Relaxed point defects in SiVAlWFe2Mn2 (P-4m2)

Each is one defect in a periodic cell, named by the atoms that it adds and removes. Nearby atoms may have rearranged, and its site needn't be the most stable one. Unless it was free, the lattice is the bulk crystal's, which may come from another functional.

One Fe vacancy (Al8Fe15Mn16Si8V8W8), relaxed in r2SCAN:
63
Lattice="0 8.0667 -5.7063 8.0667 0 -5.7063 0 -8.0667 -5.7063" pbc="T T T"
Al 6.056 -2.008 -14.27
Fe 6.054 -4.025 -12.807
Mn 4.033 -2.017 -12.794
Fe 2.013 -0.008 -12.807
Fe 6.045 0.004 -12.804
Mn 4.017 2.017 -12.778
Fe 6.045 4.029 -12.804
V 6.155 -6.05 -11.354
V 6.054 -2.006 -11.425
Si 4.029 0.003 -11.414
V 6.042 2.017 -11.414
Mn 6.041 -4.017 -10.04
Fe 4.033 -2.017 -10.026
Mn 2.025 -0.017 -10.04
Mn 6.05 0.001 -10.037
Fe 4.033 2.017 -10.019
Mn 6.05 4.033 -10.037
W 4.028 -8.063 -8.557
Al 2.014 -6.05 -8.554
Al 6.083 -6.05 -8.587
W 0 -4.021 -8.563
W 4.028 -4.037 -8.557
Al 2.011 -2.008 -8.564
Al 6.056 -2.025 -8.564
W 4.038 0.004 -8.557
W 0 0.08 -8.631
Al 1.984 2.017 -8.587
Al 6.052 2.017 -8.554
W 4.038 4.03 -8.557
Mn 0 -6.05 -7.096
Fe 2.013 -4.025 -7.101
Mn 0 -1.99 -7.102
Mn 4.033 -2.017 -7.088
Fe 2.022 0.004 -7.098
Fe 6.054 -0.008 -7.101
Mn 0 2.017 -7.068
Mn 4.05 2.017 -7.072
Fe 2.022 4.029 -7.098
Mn 0 6.024 -7.102
Si 0 -8.022 -5.676
Si 0 -4.078 -5.676
Si 4.029 -4.037 -5.707
V 2.012 -2.006 -5.718
V 6.054 -2.027 -5.718
Si 0 0.006 -5.718
Si 4.038 0.003 -5.707
V 2.025 2.017 -5.707
Si 0 4.028 -5.718
Si 4.038 4.03 -5.707
V 2.012 6.04 -5.718
V 1.912 -6.05 -5.648
Mn 2.025 -4.017 -4.334
Fe 0 -2.008 -4.328
Fe 4.033 -2.017 -4.319
Mn 2.017 0.001 -4.331
Mn 6.041 -0.017 -4.334
Fe 0 2.017 -4.312
Fe 4.033 2.017 -4.313
Mn 2.017 4.033 -4.331
Fe 0 6.041 -4.328
W 0 -4.114 -2.925
Al 2.011 -2.025 -2.858
W 0 -0.013 -2.857
